Relaxed structures: Im-3m Mo(111) on Im-3m W(111)

1 cell of Mo(111) on 1 of W(111), with [01-1] along [10-1]; the film is strained by +0.3% and +0.3% in the plane and −0.1% along its normal. The learned potential PET-MAD placed the film on the substrate, for up to three pairs of terminations. DFT then relaxed up to 6 Å on each side of the interface, with the rest of the substrate held and the rest of the film rigid, and the same atoms of each slab alone.

The interface (Mo13W13), relaxed in r2SCAN+rVV10:
26
Lattice="4.4673 0 0 -2.2336 3.8688 0 0 0 35.84" pbc="T T F"
W -2.229 3.865 6.834
W 2.24 1.286 7.564
W 0.004 2.573 8.351
W -2.23 3.867 9.321
W 2.237 1.288 10.237
W 0.002 2.579 11.147
W 0 0 12.07
W 2.236 1.288 12.998
W 0.007 2.575 13.892
W -2.227 3.865 14.807
W 2.247 1.282 15.71
W 0.015 2.571 16.627
W -2.212 3.857 17.536
Mo 2.257 1.276 18.448
Mo 0.024 2.566 19.351
Mo -2.204 3.852 20.273
Mo 2.27 1.269 21.162
Mo 0.041 2.556 22.062
Mo -2.194 3.847 22.946
Mo 2.283 1.261 23.847
Mo 0.051 2.551 24.799
Mo -2.182 3.842 25.694
Mo 2.287 1.262 26.584
Mo 0.054 2.551 27.581
Mo -2.18 3.843 28.295
Mo 2.291 1.263 29.014

The strained slab of Im-3m Mo(111) alone (Mo13), relaxed in r2SCAN+rVV10:
13
Lattice="4.4673 0 0 -2.2336 3.8688 0 0 0 24" pbc="T T F"
Mo 2.188 1.318 6.832
Mo -0.026 2.597 7.561
Mo 4.425 0.027 8.279
Mo 2.209 1.306 9.279
Mo -0.019 2.593 10.161
Mo 4.448 0.014 11.083
Mo 2.222 1.299 11.989
Mo -0.01 2.589 12.941
Mo 4.458 0.01 13.835
Mo 2.226 1.3 14.725
Mo -0.007 2.589 15.722
Mo 4.46 0.012 16.437
Mo 2.23 1.3 17.155
